Relaxed structures from a DFT study of B on Ga's site at the perfect basal screw dislocation in GaN (P63mc)

They can include metastable forms and reference structures, such as a clean host or a free molecule. Learned potentials proposed many of the starting structures, and made any amorphous part.

The defect in the dipole's cell (BGa287N288), relaxed in r2SCAN:
576
Lattice="16.6421 -15.5336 1.5917 16.5744 15.5336 -1.592 0 0 12.7345" pbc="T T T"
N 23.248 7.446 -0.689
Ga 10.376 8.086 -0.628
N 12.212 7.451 -0.475
Ga 21.407 8.095 -0.518
N 21.43 10.045 -0.495
Ga 12.211 10.666 -0.487
N 21.421 4.882 -0.406
Ga 12.225 5.506 -0.417
N 17.466 7.548 -0.403
B 15.9 8.098 -0.399
N 15.899 9.767 -0.401
Ga 17.698 10.609 -0.395
N 15.903 4.833 -0.313
Ga 17.682 5.566 -0.322
N 17.715 12.578 -0.322
Ga 15.895 13.254 -0.294
N 12.213 2.277 -0.18
Ga 21.398 2.932 -0.246
N 17.722 2.272 -0.135
Ga 15.891 2.904 -0.143
N 15.927 -0.316 0.138
Ga 17.757 0.329 0.113
N 21.443 -0.314 0.203
Ga 12.244 0.327 0.183
N 3.86 2.269 0.207
Ga 29.743 2.906 0.197
N 17.769 -2.902 0.324
Ga 15.929 -2.267 0.299
Ga 23.25 0.353 0.275
N 12.245 -2.918 0.39
Ga 21.462 -2.268 0.419
N 10.432 -0.319 0.377
N 25.998 2.247 0.351
Ga 10.413 -2.265 0.532
N 23.299 -2.892 0.629
Ga 7.613 2.904 0.562
N 7.619 4.854 0.61
Ga 26.047 5.489 0.628
N 10.402 -5.499 0.652
Ga 23.311 -4.848 0.655
N 27.014 -5.498 0.94
Ga 6.695 -4.848 0.938
N 9.442 7.445 0.95
Ga 24.189 8.086 0.879
N 6.688 -2.893 0.964
Ga 24.214 2.905 1.03
N 24.215 4.855 0.981
Ga 9.451 5.493 0.963
N 15.111 7.544 0.964
Ga 27.023 -2.271 1.061
N 20.438 7.468 1.068
Ga 13.202 8.092 1.074
N 13.142 10.033 1.105
Ga 20.492 10.676 1.109
N 28.853 -2.924 1.205
Ga 4.851 -2.275 1.175
N 27.039 -0.326 1.216
N 9.396 2.252 1.245
N 13.175 4.887 1.193
Ga 20.48 5.52 1.179
Ga 15.01 5.56 1.217
Ga 18.579 8.1 1.151
N 18.654 10.042 1.188
Ga 14.995 10.604 1.161
Ga 6.644 0.349 1.318
N 18.642 4.896 1.257
N 14.984 12.573 1.265
Ga 18.649 13.247 1.271
N 4.838 -0.323 1.392
Ga 28.853 0.304 1.414
N 20.46 2.284 1.384
Ga 13.148 2.931 1.399
Ga 18.636 2.938 1.426
N 32.536 -0.331 1.459
Ga 1.147 0.321 1.483
N 14.969 2.269 1.463
N 15.002 -13.271 1.726
N 18.684 -0.313 1.732
Ga 14.999 0.323 1.713
Ga 20.506 0.346 1.746
Ga 18.679 -12.617 1.753
N 13.175 -0.321 1.788
N 28.812 2.253 1.779
Ga 4.795 2.923 1.84
N 18.699 -10.665 1.912
Ga 15.015 -10.034 1.921
N 15.008 -2.908 1.908
Ga 18.692 -2.264 1.909
Ga 26.985 2.903 1.944
N 13.179 -10.679 1.987
Ga 20.537 -10.023 1.999
N 15.007 -8.083 1.993
Ga 18.697 -7.439 2.009
N 18.699 -5.489 1.999
Ga 15.009 -4.858 1.994
N 20.53 -2.901 2.011
Ga 13.169 -2.271 1.955
N 24.295 -0.311 2.02
Ga 9.447 0.322 1.961
N 6.592 2.242 2.023
N 20.538 -8.073 2.095
Ga 13.166 -7.448 2.06
N 13.17 -5.499 2.075
Ga 20.54 -4.854 2.072
N 9.454 -8.091 2.232
N 9.462 -2.905 2.165
Ga 24.249 -2.256 2.232
N 26.993 4.848 2.178
Ga 6.668 5.489 2.192
Ga 24.244 -7.448 2.301
N 24.246 -5.493 2.269
Ga 9.469 -4.856 2.257
N 7.63 -5.493 2.506
Ga 26.084 -4.857 2.519
Ga 7.639 -2.256 2.546
N 23.242 7.446 2.487
Ga 10.4 8.084 2.543
N 26.072 -2.907 2.612
N 10.404 4.857 2.593
Ga 23.259 5.492 2.58
N 23.192 2.245 2.75
N 12.262 7.459 2.676
Ga 15.91 8.095 2.715
Ga 21.397 8.092 2.651
N 21.426 10.043 2.684
Ga 12.22 10.664 2.693
N 3.916 -2.906 2.764
Ga 29.79 -2.294 2.82
N 7.688 -0.312 2.757
Ga 26.053 0.317 2.817
Ga 10.385 2.913 2.832
N 15.896 4.892 2.849
N 21.416 4.883 2.771
Ga 12.238 5.509 2.76
N 17.735 7.458 2.778
N 15.902 10.037 2.78
Ga 17.737 10.678 2.79
Ga 21.396 2.931 2.935
Ga 17.737 5.514 2.86
N 17.735 12.625 2.864
Ga 15.893 13.245 2.879
N 2.075 -0.331 3.045
N 29.789 -0.34 2.989
Ga 3.898 0.332 3.031
N 12.211 2.271 2.997
N 17.719 2.287 3.044
Ga 15.888 2.934 3.03
Ga 31.608 0.315 3.068
N 17.757 -13.266 3.322
Ga 15.926 -12.623 3.332
N 15.928 -0.315 3.322
Ga 17.754 0.337 3.295
N 21.444 -0.317 3.386
Ga 12.242 0.323 3.364
N 3.86 2.27 3.391
Ga 29.742 2.908 3.379
N 15.938 -10.673 3.5
Ga 17.775 -10.028 3.51
N 17.768 -2.902 3.508
Ga 15.93 -2.265 3.484
Ga 23.251 0.352 3.458
N 25.997 2.247 3.534
N 21.467 -10.659 3.592
Ga 12.25 -10.036 3.602
N 17.773 -8.077 3.594
Ga 15.931 -7.443 3.585
N 15.934 -5.493 3.587
Ga 17.773 -4.853 3.583
N 12.245 -2.917 3.574
Ga 21.463 -2.269 3.603
N 10.432 -0.321 3.561
N 12.235 -8.085 3.659
Ga 21.471 -7.442 3.702
N 21.472 -5.489 3.681
Ga 12.242 -4.865 3.672
Ga 10.412 -2.267 3.715
Ga 7.615 2.905 3.745
Ga 10.392 -7.451 3.809
N 10.401 -5.499 3.836
Ga 23.312 -4.848 3.839
N 23.299 -2.893 3.813
N 7.623 4.855 3.793
Ga 26.045 5.49 3.81
N 23.31 -8.09 3.871
N 27.022 -5.5 4.121
Ga 6.692 -4.85 4.119
N 6.687 -2.894 4.147
Ga 9.456 5.493 4.145
N 9.458 7.446 4.126
Ga 24.185 8.085 4.06
Ga 27.026 -2.271 4.244
Ga 24.213 2.905 4.213
N 24.212 4.855 4.162
N 14.989 7.463 4.339
N 20.491 7.463 4.272
Ga 13.149 8.091 4.3
N 13.14 10.036 4.294
Ga 20.501 10.679 4.296
N 28.858 -2.923 4.387
Ga 4.85 -2.272 4.356
N 27.039 -0.326 4.399
N 9.398 2.252 4.427
N 13.151 4.866 4.381
Ga 14.984 5.513 4.439
Ga 20.495 5.516 4.369
Ga 18.653 8.098 4.36
N 18.661 10.046 4.372
Ga 14.978 10.669 4.372
Ga 6.644 0.351 4.5
N 18.658 4.875 4.457
N 14.976 12.618 4.462
Ga 18.657 13.265 4.462
N 4.838 -0.321 4.574
N 32.534 -0.333 4.638
Ga 28.851 0.31 4.595
N 14.971 2.281 4.642
N 20.465 2.278 4.568
Ga 13.138 2.919 4.582
Ga 18.642 2.926 4.617
Ga 1.146 0.318 4.663
N 15.001 -13.27 4.909
Ga 18.679 -12.616 4.936
N 18.683 -0.311 4.913
Ga 15.001 0.33 4.894
Ga 20.508 0.342 4.929
N 13.177 -0.318 4.971
N 28.811 2.258 4.961
Ga 4.797 2.925 5.022
N 18.7 -10.664 5.096
Ga 15.014 -10.033 5.105
N 15.008 -2.907 5.091
Ga 13.17 -2.269 5.138
Ga 18.692 -2.263 5.092
Ga 9.447 0.321 5.144
Ga 26.984 2.906 5.127
N 13.179 -10.677 5.17
Ga 20.538 -10.022 5.182
N 15.006 -8.082 5.176
Ga 13.164 -7.448 5.244
Ga 18.698 -7.439 5.192
N 18.699 -5.488 5.183
Ga 15.008 -4.858 5.177
N 20.53 -2.9 5.195
N 24.296 -0.312 5.204
N 6.593 2.244 5.207
N 20.539 -8.073 5.279
N 13.17 -5.499 5.259
Ga 20.541 -4.853 5.256
N 9.461 -2.905 5.349
N 9.452 -8.091 5.414
Ga 9.467 -4.857 5.44
Ga 24.251 -2.256 5.415
N 26.991 4.85 5.362
Ga 6.672 5.49 5.375
Ga 24.254 -7.448 5.481
N 24.25 -5.493 5.452
N 7.628 -5.493 5.689
Ga 26.088 -4.859 5.701
Ga 7.638 -2.256 5.728
N 23.26 7.445 5.679
Ga 10.381 8.085 5.741
N 26.075 -2.908 5.794
N 10.396 4.854 5.781
Ga 23.265 5.491 5.767
N 3.921 -2.902 5.95
N 7.688 -0.312 5.94
N 23.195 2.244 5.935
N 12.226 7.454 5.894
Ga 21.424 8.093 5.85
N 21.432 10.045 5.872
Ga 12.215 10.668 5.881
Ga 29.781 -2.277 6.006
Ga 26.054 0.318 6
Ga 10.382 2.911 6.018
N 21.423 4.879 5.961
Ga 12.227 5.504 5.951
Ga 17.738 5.513 6.044
N 17.735 7.46 5.96
Ga 15.898 8.091 5.969
N 15.898 10.039 5.967
Ga 17.736 10.679 5.971
N 17.734 12.629 6.046
Ga 21.399 2.928 6.121
N 15.9 4.877 6.054
Ga 15.895 13.261 6.072
N 2.077 -0.318 6.231
N 29.784 -0.327 6.173
Ga 3.901 0.338 6.215
Ga 31.609 0.314 6.249
N 12.208 2.267 6.186
N 17.721 2.281 6.232
Ga 15.891 2.925 6.222
N 17.757 -13.267 6.505
Ga 15.926 -12.623 6.515
N 15.926 -0.311 6.505
Ga 12.242 0.321 6.549
Ga 17.755 0.334 6.48
N 21.445 -0.317 6.571
Ga 23.252 0.351 6.642
N 3.862 2.274 6.574
Ga 29.743 2.908 6.562
N 15.939 -10.672 6.683
Ga 17.775 -10.027 6.693
N 17.768 -2.899 6.692
Ga 15.928 -2.263 6.667
N 10.431 -0.321 6.745
N 25.998 2.248 6.718
N 21.47 -10.657 6.775
Ga 12.249 -10.036 6.786
N 12.233 -8.084 6.842
N 17.772 -8.076 6.776
Ga 15.931 -7.443 6.768
N 15.934 -5.492 6.771
Ga 17.773 -4.851 6.766
N 12.245 -2.915 6.758
Ga 21.464 -2.269 6.786
Ga 21.476 -7.442 6.884
N 21.474 -5.489 6.864
Ga 12.241 -4.864 6.856
Ga 10.411 -2.267 6.899
Ga 7.614 2.906 6.93
Ga 10.39 -7.451 6.993
N 10.4 -5.499 7.019
Ga 23.315 -4.849 7.022
N 23.301 -2.893 6.996
N 7.621 4.856 6.979
Ga 26.046 5.49 6.996
N 23.318 -8.088 7.053
N 27.018 -5.498 7.308
Ga 6.697 -4.848 7.305
N 6.689 -2.893 7.331
Ga 9.454 5.493 7.334
N 9.453 7.446 7.325
Ga 24.19 8.086 7.253
Ga 27.023 -2.27 7.429
Ga 24.214 2.905 7.399
N 24.214 4.856 7.351
Ga 4.853 -2.271 7.542
N 20.492 7.463 7.458
Ga 13.148 8.09 7.503
Ga 18.653 8.098 7.547
N 13.141 10.035 7.479
Ga 20.502 10.679 7.481
N 28.856 -2.919 7.572
N 27.038 -0.326 7.584
N 9.397 2.253 7.614
N 13.151 4.866 7.568
N 18.658 4.876 7.644
Ga 14.984 5.513 7.641
Ga 20.495 5.516 7.555
N 14.989 7.464 7.6
N 18.662 10.046 7.553
Ga 14.978 10.668 7.566
N 14.976 12.618 7.65
Ga 18.657 13.265 7.646
Ga 6.645 0.351 7.685
N 4.838 -0.32 7.758
N 32.536 -0.323 7.825
Ga 1.148 0.325 7.849
Ga 28.849 0.314 7.781
N 14.973 2.284 7.834
N 20.466 2.28 7.754
Ga 13.138 2.92 7.768
Ga 18.642 2.926 7.803
N 15.002 -13.269 8.092
Ga 18.68 -12.615 8.119
N 18.683 -0.308 8.1
Ga 15.002 0.332 8.081
Ga 20.509 0.343 8.113
N 28.811 2.259 8.146
N 13.177 -0.315 8.157
Ga 4.796 2.925 8.207
N 18.7 -10.664 8.279
Ga 15.014 -10.033 8.288
N 15.008 -2.907 8.274
Ga 13.17 -2.267 8.323
Ga 18.692 -2.261 8.276
Ga 9.447 0.322 8.328
Ga 26.984 2.906 8.312
N 13.178 -10.677 8.353
Ga 20.538 -10.022 8.365
N 15.006 -8.082 8.359
Ga 13.164 -7.448 8.427
Ga 18.698 -7.439 8.375
N 13.17 -5.499 8.442
N 18.7 -5.488 8.366
Ga 15.008 -4.857 8.361
Ga 20.541 -4.853 8.439
N 20.53 -2.899 8.379
N 24.295 -0.311 8.388
N 6.592 2.243 8.391
N 20.54 -8.073 8.46
N 9.462 -2.905 8.533
N 26.993 4.85 8.546
N 9.455 -8.09 8.602
N 24.249 -5.493 8.637
Ga 9.469 -4.856 8.625
Ga 24.251 -2.256 8.599
Ga 6.668 5.49 8.559
Ga 24.251 -7.448 8.671
N 7.629 -5.493 8.876
Ga 26.087 -4.859 8.888
Ga 7.639 -2.256 8.914
N 23.248 7.447 8.869
Ga 10.395 8.083 8.938
N 26.074 -2.908 8.98
N 10.402 4.858 8.967
Ga 23.262 5.493 8.954
Ga 21.403 8.092 9.047
N 3.921 -2.902 9.133
N 7.688 -0.312 9.125
N 23.193 2.246 9.119
Ga 12.237 5.508 9.143
N 12.255 7.458 9.11
N 17.735 7.459 9.143
N 21.428 10.044 9.06
Ga 12.22 10.663 9.07
Ga 29.781 -2.278 9.192
Ga 26.054 0.317 9.185
Ga 10.383 2.914 9.203
N 21.417 4.885 9.151
Ga 17.737 5.516 9.229
Ga 15.911 8.095 9.224
N 15.903 10.037 9.155
Ga 17.738 10.678 9.153
N 17.735 12.624 9.228
Ga 21.397 2.932 9.307
N 15.894 4.897 9.26
Ga 15.893 13.24 9.266
N 2.076 -0.319 9.417
N 29.784 -0.329 9.357
Ga 3.901 0.337 9.4
Ga 31.609 0.311 9.438
N 12.211 2.275 9.375
N 17.72 2.293 9.421
Ga 15.886 2.938 9.416
N 17.758 -13.262 9.689
Ga 15.925 -12.624 9.699
N 15.929 -0.314 9.688
Ga 12.243 0.327 9.735
Ga 17.755 0.341 9.666
Ga 29.744 2.906 9.748
Ga 15.93 -2.265 9.85
N 21.444 -0.314 9.756
Ga 23.251 0.353 9.826
N 3.861 2.273 9.758
N 15.938 -10.673 9.866
Ga 17.775 -10.028 9.877
Ga 17.773 -4.853 9.949
N 12.245 -2.916 9.941
N 17.769 -2.902 9.875
N 10.432 -0.32 9.928
N 25.999 2.247 9.902
N 21.467 -10.657 9.959
Ga 12.251 -10.037 9.97
N 12.236 -8.085 10.027
N 17.773 -8.077 9.959
Ga 15.931 -7.444 9.951
N 15.934 -5.493 9.954
N 21.472 -5.489 10.047
Ga 12.242 -4.864 10.039
Ga 21.462 -2.267 9.971
Ga 21.471 -7.442 10.068
Ga 10.413 -2.266 10.082
Ga 7.613 2.904 10.113
N 23.31 -8.089 10.238
Ga 10.394 -7.451 10.178
N 10.402 -5.499 10.204
Ga 23.312 -4.848 10.205
N 23.299 -2.892 10.18
N 7.619 4.854 10.161
Ga 26.047 5.49 10.179
Ga 24.191 8.087 10.434
N 27.022 -5.5 10.494
Ga 6.694 -4.85 10.49
N 6.687 -2.894 10.516
N 24.215 4.855 10.533
Ga 9.45 5.492 10.516
N 9.44 7.444 10.502
Ga 27.026 -2.272 10.614
Ga 24.215 2.905 10.582
Ga 4.85 -2.274 10.728
Ga 20.484 5.523 10.745
N 20.443 7.471 10.66
Ga 13.2 8.09 10.727
N 13.144 10.03 10.668
N 18.654 10.042 10.739
Ga 20.494 10.674 10.668
N 28.859 -2.924 10.759
N 27.039 -0.327 10.768
N 9.396 2.252 10.796
N 13.176 4.888 10.756
N 18.642 4.905 10.847
Ga 18.581 8.1 10.756
Ga 14.996 10.601 10.778
N 14.987 12.569 10.849
Ga 18.649 13.243 10.837
N 4.836 -0.322 10.943
Ga 6.644 0.349 10.87
N 20.458 2.286 10.937
Ga 15.012 5.562 10.864
N 32.533 -0.338 11.014
Ga 1.145 0.313 11.037
Ga 28.851 0.307 10.967
N 14.969 2.269 11.012
Ga 13.148 2.933 10.952
Ga 18.636 2.944 10.995
N 15.113 7.544 10.974
N 15.003 -13.272 11.278
Ga 18.679 -12.618 11.305
N 13.175 -0.32 11.341
N 18.684 -0.313 11.28
Ga 14.999 0.323 11.261
Ga 20.505 0.347 11.296
N 28.812 2.255 11.331
Ga 4.795 2.923 11.391
N 13.179 -10.679 11.538
N 18.699 -10.666 11.463
Ga 15.015 -10.034 11.472
Ga 20.537 -10.023 11.549
N 15.008 -8.083 11.543
N 18.699 -5.489 11.55
Ga 15.009 -4.858 11.544
N 15.008 -2.908 11.457
Ga 13.169 -2.269 11.506
Ga 18.692 -2.264 11.458
Ga 9.447 0.322 11.511
Ga 26.985 2.904 11.495
N 20.538 -8.073 11.645
Ga 13.166 -7.449 11.611
Ga 18.697 -7.44 11.559
N 13.17 -5.499 11.626
Ga 20.54 -4.853 11.623
N 20.53 -2.9 11.562
N 24.295 -0.311 11.572
N 6.592 2.242 11.575
N 9.463 -2.904 11.716
N 26.993 4.849 11.73
Ga 6.667 5.49 11.743
N 9.456 -8.091 11.784
N 24.246 -5.492 11.82
Ga 9.469 -4.856 11.808
Ga 24.249 -2.255 11.782
Ga 24.244 -7.448 11.851
N 7.63 -5.492 12.059
Ga 26.084 -4.857 12.07
Ga 7.639 -2.256 12.096
N 10.396 4.853 12.147
Ga 23.263 5.492 12.134
N 26.072 -2.907 12.162
N 3.917 -2.907 12.319
N 7.688 -0.312 12.308
N 23.193 2.245 12.302
Ga 29.791 -2.296 12.378
Ga 26.053 0.317 12.368
Ga 10.383 2.911 12.385
N 29.789 -0.342 12.541
N 2.073 -0.335 12.605
Ga 3.897 0.331 12.584
Ga 31.609 0.313 12.62
N 17.757 -13.27 12.874
Ga 15.926 -12.625 12.884
N 15.939 -10.674 13.051
N 21.467 -10.659 13.143
Ga 17.775 -10.028 13.061
N 17.772 -8.077 13.144
Ga 15.931 -7.444 13.135
N 15.934 -5.493 13.138
Ga 17.773 -4.853 13.133
Ga 12.251 -10.037 13.153
N 12.236 -8.086 13.21
N 21.472 -5.489 13.231
Ga 12.242 -4.865 13.223
Ga 21.47 -7.442 13.252
N 23.309 -8.09 13.422
Ga 10.393 -7.451 13.361
